Relaxed point defects in SnSi3Ge4 (I-42m)

Each is one defect in a periodic cell, named by the atoms that it adds and removes. Nearby atoms may have rearranged, and its site needn't be the most stable one. Unless it was free, the lattice is the bulk crystal's, which may come from another functional.

One interstitial Ge atom (Ge25Si18Sn6, charge -4), loosely relaxed in r2SCAN+rVV10:
49
Lattice="2.8347 -8.504 -5.6552 2.8347 8.504 -5.6552 8.504 -2.8347 5.6552" pbc="T T T"
Si 5.735 -2.918 -8.535
Si 8.478 -0.109 -8.499
Ge 4.422 -4.425 -7.2
Ge 4.349 1.273 -7.194
Ge 6.99 -1.41 -7.131
Si 5.705 -5.73 -5.737
Sn 8.537 -2.923 -5.66
Si 5.668 -0.055 -5.693
Sn 8.478 2.837 -5.616
Ge 4.336 -1.452 -4.272
Ge 4.378 -7.059 -4.238
Ge 6.918 -4.365 -4.21
Ge 12.673 -4.438 -4.218
Ge 10.071 -1.368 -4.229
Ge 7.014 1.255 -4.183
Ge 4.413 4.286 -4.227
Ge 10.539 -6.191 -3.216
Si 2.864 -5.723 -2.913
Si 8.283 -5.734 -2.854
Si 5.683 -2.852 -2.92
Si 11.314 -2.912 -2.857
Si 2.974 -0.117 -2.87
Si 8.543 -0.095 -2.855
Si 5.685 2.748 -2.852
Si 8.513 5.599 -2.835
Ge 9.955 1.53 -1.657
Ge 9.859 -9.821 -1.573
Ge 4.195 -4.2 -1.57
Ge 9.608 -4.041 -1.501
Ge 1.564 -1.542 -1.539
Ge 4.222 1.402 -1.487
Ge 7.21 4.048 -1.479
Ge 7.071 -7.227 -1.445
Ge 6.966 -1.346 -1.43
Sn 11.307 -5.655 -0.269
Si 8.525 -8.535 -0.073
Si 2.891 -2.875 -0.066
Sn 11.35 -0.036 -0.054
Si 8.476 -2.636 -0.007
Si 8.536 2.646 -0.038
Ge 7.793 0.344 0.397
Sn 5.277 0.771 0.82
Ge 9.935 -7.193 1.334
Ge 7.246 -4.126 1.434
Ge 4.223 -1.565 1.441
Ge 9.965 -1.571 1.574
Si 8.645 -5.686 2.664
Si 8.523 0.01 2.716
Sn 8.512 -2.879 5.576

One interstitial Ge atom (Ge25Si18Sn6, charge +1, atomic moments summing to 0.4 μB), loosely relaxed in r2SCAN+rVV10:
49
Lattice="2.8347 -8.504 -5.6552 2.8347 8.504 -5.6552 8.504 -2.8347 5.6552" pbc="T T T"
Si 5.68 -2.818 -8.479
Si 8.484 0.027 -8.467
Si 5.67 2.834 -8.481
Ge 4.353 -4.276 -7.083
Ge 6.988 -1.315 -7.123
Ge 4.348 1.327 -7.135
Si 5.667 0.007 -5.656
Sn 8.483 2.83 -5.661
Sn 2.86 2.851 -5.67
Si 5.644 -5.634 -5.628
Sn 8.474 -2.819 -5.631
Si 11.31 0.027 -5.633
Sn 2.867 8.474 -5.626
Ge 4.344 -6.986 -4.155
Ge 12.666 -4.354 -4.162
Ge 4.383 -1.334 -4.161
Ge 10.007 -1.331 -4.161
Ge 6.988 1.324 -4.161
Ge 4.338 4.378 -4.186
Ge 6.994 -4.336 -4.142
Si 2.863 -0.051 -2.854
Si 5.664 2.863 -2.876
Si 8.476 -5.658 -2.818
Si 5.663 -2.854 -2.816
Si 11.356 -2.825 -2.841
Si 8.511 0.014 -2.829
Si 11.361 2.795 -2.795
Si 8.453 5.631 -2.794
Ge 4.017 1.658 -1.62
Ge 7.169 -7.168 -1.473
Ge 4.145 -4.155 -1.466
Ge 9.862 -4.178 -1.515
Ge 1.514 -1.502 -1.494
Ge 7.157 -1.487 -1.49
Ge 9.821 1.506 -1.46
Ge 9.817 -9.846 -1.385
Ge 7.112 4.133 -1.433
Sn 5.488 0.18 -0.125
Sn 11.317 -5.642 0.036
Si 8.543 -2.877 -0.013
Si 2.814 -2.816 -0.021
Si 8.501 2.839 -0.005
Ge 7.053 -1.339 1.395
Ge 9.832 -7.186 1.504
Ge 7.182 -4.239 1.52
Ge 4.099 -1.474 1.487
Ge 9.922 -1.527 1.489
Ge 7.175 1.551 1.508
Si 8.555 0.014 2.874

One interstitial Ge atom (Ge25Si18Sn6, charge -1, atomic moments summing to 0.5 μB), loosely relaxed in r2SCAN+rVV10:
49
Lattice="2.8347 -8.504 -5.6552 2.8347 8.504 -5.6552 8.504 -2.8347 5.6552" pbc="T T T"
Ge 7.566 -0.611 -9.34
Si 5.514 -2.843 -8.507
Si 9.483 -0.725 -7.743
Ge 4.231 -4.351 -7.166
Ge 6.734 -1.344 -7.104
Ge 4.325 1.408 -7.139
Sn 8.552 -2.682 -5.765
Si 5.647 -5.58 -5.694
Si 5.582 0.076 -5.631
Ge 4.239 -6.812 -4.233
Ge 7.02 -4.232 -4.246
Ge 12.63 -4.244 -4.224
Ge 4.294 -1.291 -4.166
Ge 10.035 -1.229 -4.182
Ge 6.98 1.364 -4.188
Ge 4.297 4.408 -4.151
Si 8.518 -5.566 -2.898
Si 5.649 -2.799 -2.855
Si 5.634 2.865 -2.859
Si 2.842 -5.587 -2.791
Si 11.339 -2.756 -2.849
Si 2.775 0.027 -2.844
Si 8.5 0.046 -2.842
Ge 9.655 -9.746 -1.593
Ge 7.232 -7.015 -1.492
Ge 9.836 -4.089 -1.518
Ge 7.167 -1.464 -1.524
Ge 1.43 -1.408 -1.454
Ge 4.101 1.558 -1.51
Ge 9.804 1.577 -1.495
Ge 7.155 4.186 -1.535
Ge 4.103 -4.044 -1.448
Sn 11.204 -11.154 -0.093
Sn 5.687 0.093 -0.072
Si 8.512 -8.372 0.002
Sn 5.617 -5.607 -0.037
Sn 11.296 -5.63 -0.01
Si 8.49 -2.795 -0.045
Si 2.758 -2.706 0.041
Sn 11.306 0.073 -0.013
Si 8.476 2.908 -0.035
Ge 7.264 -4.222 1.435
Ge 4.402 -1.61 1.365
Ge 7.179 1.573 1.449
Ge 9.872 -7.15 1.532
Ge 9.798 -1.467 1.455
Si 8.543 -5.664 2.819
Si 5.772 -2.938 2.757
Si 8.427 -0.001 2.788

One interstitial Ge atom (Ge25Si18Sn6, charge -3, atomic moments summing to 0.4 μB), loosely relaxed in r2SCAN+rVV10:
49
Lattice="2.8347 -8.504 -5.6552 2.8347 8.504 -5.6552 8.504 -2.8347 5.6552" pbc="T T T"
Si 5.721 -2.92 -8.528
Si 8.472 -0.117 -8.486
Ge 4.387 -4.405 -7.171
Ge 4.357 1.277 -7.19
Ge 6.985 -1.418 -7.123
Si 5.675 -5.738 -5.72
Sn 8.532 -2.933 -5.656
Si 5.671 -0.051 -5.687
Sn 8.473 2.838 -5.622
Ge 4.361 -7.077 -4.224
Ge 6.917 -4.378 -4.207
Ge 12.675 -4.43 -4.214
Ge 4.352 -1.43 -4.243
Ge 10.075 -1.376 -4.238
Ge 7.017 1.256 -4.184
Ge 4.404 4.28 -4.217
Ge 10.581 -6.148 -3.288
Si 2.867 -5.717 -2.904
Si 8.292 -5.74 -2.864
Si 5.7 -2.856 -2.896
Si 11.32 -2.907 -2.853
Si 8.551 -0.101 -2.876
Si 5.685 2.744 -2.851
Si 2.968 -0.111 -2.843
Si 8.511 5.604 -2.847
Ge 9.969 1.497 -1.675
Ge 9.848 -9.806 -1.589
Ge 4.187 -4.188 -1.557
Ge 9.617 -4.064 -1.504
Ge 1.547 -1.543 -1.528
Ge 4.21 1.418 -1.479
Ge 7.208 4.058 -1.494
Ge 7.071 -7.226 -1.446
Ge 6.994 -1.34 -1.443
Sn 11.315 -5.627 -0.21
Si 8.525 -8.532 -0.074
Si 2.874 -2.874 -0.055
Sn 11.358 -0.043 -0.051
Si 8.577 2.664 -0.101
Si 8.471 -2.66 -0.011
Ge 7.801 0.35 0.395
Sn 5.278 0.744 0.801
Ge 9.93 -7.195 1.344
Ge 7.233 -4.132 1.428
Ge 4.207 -1.564 1.445
Ge 9.968 -1.59 1.548
Si 8.632 -5.676 2.665
Si 8.56 -0.009 2.71
Sn 8.491 -2.867 5.566

One interstitial Si atom (Ge24Si19Sn6, charge +2), relaxed in r2SCAN+rVV10:
49
Lattice="2.8347 -8.504 -5.6552 2.8347 8.504 -5.6552 8.504 -2.8347 5.6552" pbc="T T T"
Sn 5.684 -0.02 -11.274
Si 5.677 -2.823 -8.483
Si 5.665 2.831 -8.475
Ge 4.346 -4.273 -7.091
Ge 6.985 -1.318 -7.132
Ge 4.341 1.325 -7.129
Si 5.669 0.008 -5.662
Sn 8.466 2.838 -5.663
Sn 2.849 2.865 -5.681
Si 5.628 -5.631 -5.634
Sn 8.473 -2.81 -5.635
Si 11.305 0.033 -5.623
Ge 4.338 -6.99 -4.156
Ge 12.663 -4.356 -4.161
Ge 6.991 -4.337 -4.158
Ge 4.367 -1.324 -4.173
Ge 10.011 -1.34 -4.165
Ge 6.989 1.319 -4.162
Ge 4.342 4.37 -4.179
Si 5.676 2.861 -2.867
Si 5.664 -8.48 -2.808
Si 8.476 -5.671 -2.817
Si 5.651 -2.853 -2.822
Si 11.359 -2.823 -2.842
Si 2.847 -0.026 -2.84
Si 8.523 0.016 -2.839
Si 11.377 2.82 -2.79
Si 8.465 5.638 -2.771
Ge 4.039 1.65 -1.589
Ge 7.165 -7.163 -1.457
Ge 4.138 -4.153 -1.475
Ge 9.857 -4.176 -1.529
Ge 1.517 -1.483 -1.466
Ge 7.153 -1.479 -1.506
Ge 9.823 1.521 -1.479
Ge 9.811 -9.835 -1.384
Ge 7.112 4.132 -1.422
Sn 5.536 0.147 -0.109
Sn 11.309 -5.642 0.029
Si 8.526 -2.863 -0.024
Si 2.832 -2.821 -0.012
Si 8.509 2.833 -0.003
Si 7.087 -1.424 1.396
Ge 9.833 -7.18 1.502
Ge 7.186 -4.232 1.505
Ge 4.134 -1.481 1.492
Ge 9.898 -1.512 1.479
Ge 7.171 1.528 1.493
Si 8.528 0.012 2.883

One interstitial Si atom (Ge24Si19Sn6, charge +1, atomic moments summing to 0.4 μB), loosely relaxed in r2SCAN+rVV10:
49
Lattice="2.8347 -8.504 -5.6552 2.8347 8.504 -5.6552 8.504 -2.8347 5.6552" pbc="T T T"
Si 5.672 -2.824 -8.476
Si 8.476 0.024 -8.467
Ge 4.333 -4.298 -7.105
Ge 6.981 -1.317 -7.122
Ge 4.348 1.329 -7.136
Si 5.665 0.008 -5.655
Sn 2.86 2.85 -5.667
Sn 8.481 2.832 -5.661
Si 5.64 -5.634 -5.637
Sn 8.478 -2.82 -5.638
Si 11.307 0.029 -5.638
Sn 2.859 8.48 -5.63
Ge 4.342 -6.985 -4.159
Ge 12.664 -4.352 -4.164
Ge 4.381 -1.337 -4.162
Ge 10.005 -1.332 -4.164
Ge 6.988 1.325 -4.159
Ge 4.338 4.372 -4.177
Ge 6.99 -4.332 -4.148
Si 5.671 2.863 -2.865
Si 2.835 -5.67 -2.828
Si 8.474 -5.649 -2.816
Si 5.666 -2.852 -2.811
Si 11.354 -2.822 -2.84
Si 2.874 -0.052 -2.842
Si 8.513 0.014 -2.828
Si 11.363 2.792 -2.792
Si 8.479 5.666 -2.83
Ge 4.046 1.639 -1.594
Ge 7.165 -7.165 -1.479
Ge 4.142 -4.153 -1.467
Ge 9.853 -4.166 -1.504
Ge 1.511 -1.5 -1.49
Ge 7.156 -1.479 -1.476
Ge 9.819 1.506 -1.456
Ge 7.132 4.157 -1.454
Ge 9.815 -9.839 -1.398
Sn 5.515 0.154 -0.082
Sn 11.318 -5.648 0.029
Si 8.529 -2.858 0.012
Si 2.808 -2.819 -0.017
Si 8.496 2.848 -0.011
Si 7.089 -1.375 1.403
Ge 9.831 -7.187 1.502
Ge 7.185 -4.239 1.523
Ge 4.095 -1.473 1.486
Ge 9.929 -1.528 1.5
Ge 7.168 1.557 1.502
Si 8.52 -0.006 2.834

One interstitial Sn atom (Ge24Si18Sn7, charge +2), loosely relaxed in r2SCAN+rVV10:
49
Lattice="2.8347 -8.504 -5.6552 2.8347 8.504 -5.6552 8.504 -2.8347 5.6552" pbc="T T T"
Sn 5.719 -0.03 -11.262
Si 5.694 -2.808 -8.479
Si 5.674 2.833 -8.472
Ge 6.999 -1.305 -7.132
Ge 4.347 1.329 -7.132
Ge 4.389 -4.213 -7.033
Si 5.665 0.004 -5.666
Sn 8.474 2.819 -5.667
Sn 2.855 2.862 -5.678
Si 5.635 -5.617 -5.617
Sn 8.464 -2.805 -5.617
Si 11.317 0.027 -5.611
Ge 12.681 -4.353 -4.166
Ge 4.367 -1.323 -4.175
Ge 10.017 -1.337 -4.162
Ge 6.985 1.314 -4.171
Ge 4.343 4.386 -4.194
Ge 4.351 -6.982 -4.147
Ge 6.999 -4.341 -4.142
Si 11.377 -2.82 -2.853
Si 2.835 -0.042 -2.862
Si 5.659 2.861 -2.892
Si 5.674 -8.467 -2.802
Si 8.488 -5.674 -2.816
Si 5.64 -2.86 -2.834
Si 8.516 0.011 -2.85
Si 11.37 2.797 -2.784
Si 8.409 5.551 -2.692
Ge 3.947 1.712 -1.672
Ge 9.891 -4.193 -1.559
Ge 7.188 -7.17 -1.456
Ge 4.15 -4.161 -1.47
Ge 1.516 -1.496 -1.482
Ge 7.154 -1.497 -1.549
Ge 9.817 1.504 -1.475
Ge 7.056 4.077 -1.373
Ge 9.826 -9.852 -1.336
Sn 5.459 0.237 -0.229
Si 8.565 -2.918 -0.071
Sn 11.298 -5.629 0.047
Si 2.832 -2.822 -0.029
Si 8.522 2.824 0.007
Sn 6.995 -1.348 1.387
Ge 9.838 -7.186 1.512
Ge 7.183 -4.272 1.507
Ge 4.096 -1.481 1.493
Ge 9.917 -1.522 1.469
Ge 7.182 1.549 1.506
Si 8.613 0.056 2.97

One interstitial Sn atom (Ge24Si18Sn7, charge +1, atomic moments summing to 0.4 μB), loosely relaxed in r2SCAN+rVV10:
49
Lattice="2.8347 -8.504 -5.6552 2.8347 8.504 -5.6552 8.504 -2.8347 5.6552" pbc="T T T"
Si 5.698 -2.804 -8.475
Si 5.667 2.836 -8.477
Ge 7.005 -1.301 -7.128
Ge 4.347 1.323 -7.135
Ge 4.396 -4.228 -7.032
Si 5.669 0.006 -5.662
Sn 8.484 2.819 -5.662
Sn 2.865 2.854 -5.67
Si 5.653 -5.629 -5.616
Sn 8.465 -2.81 -5.615
Si 11.318 0.027 -5.618
Sn 2.89 8.466 -5.608
Ge 12.681 -4.359 -4.163
Ge 4.382 -1.324 -4.163
Ge 10.015 -1.33 -4.157
Ge 6.986 1.317 -4.162
Ge 4.346 4.397 -4.19
Ge 4.352 -6.976 -4.143
Ge 6.995 -4.334 -4.13
Si 11.369 -2.829 -2.857
Si 2.836 -0.061 -2.88
Si 5.648 2.855 -2.893
Si 5.669 -8.46 -2.812
Si 8.48 -5.667 -2.826
Si 5.647 -2.856 -2.828
Si 8.512 0.008 -2.842
Si 11.36 2.792 -2.789
Si 8.397 5.557 -2.716
Ge 3.928 1.708 -1.695
Ge 9.89 -4.203 -1.552
Ge 7.188 -7.169 -1.464
Ge 4.151 -4.16 -1.463
Ge 1.515 -1.506 -1.494
Ge 7.164 -1.505 -1.527
Ge 9.818 1.498 -1.465
Ge 7.057 4.071 -1.377
Ge 9.823 -9.859 -1.344
Sn 5.439 0.258 -0.238
Si 8.576 -2.926 -0.063
Sn 11.311 -5.628 0.046
Si 2.829 -2.813 -0.031
Si 8.513 2.822 0.009
Sn 6.996 -1.32 1.377
Ge 9.834 -7.18 1.512
Ge 7.182 -4.257 1.521
Ge 4.094 -1.464 1.486
Ge 9.92 -1.525 1.481
Ge 7.182 1.555 1.521
Si 8.613 0.047 2.955
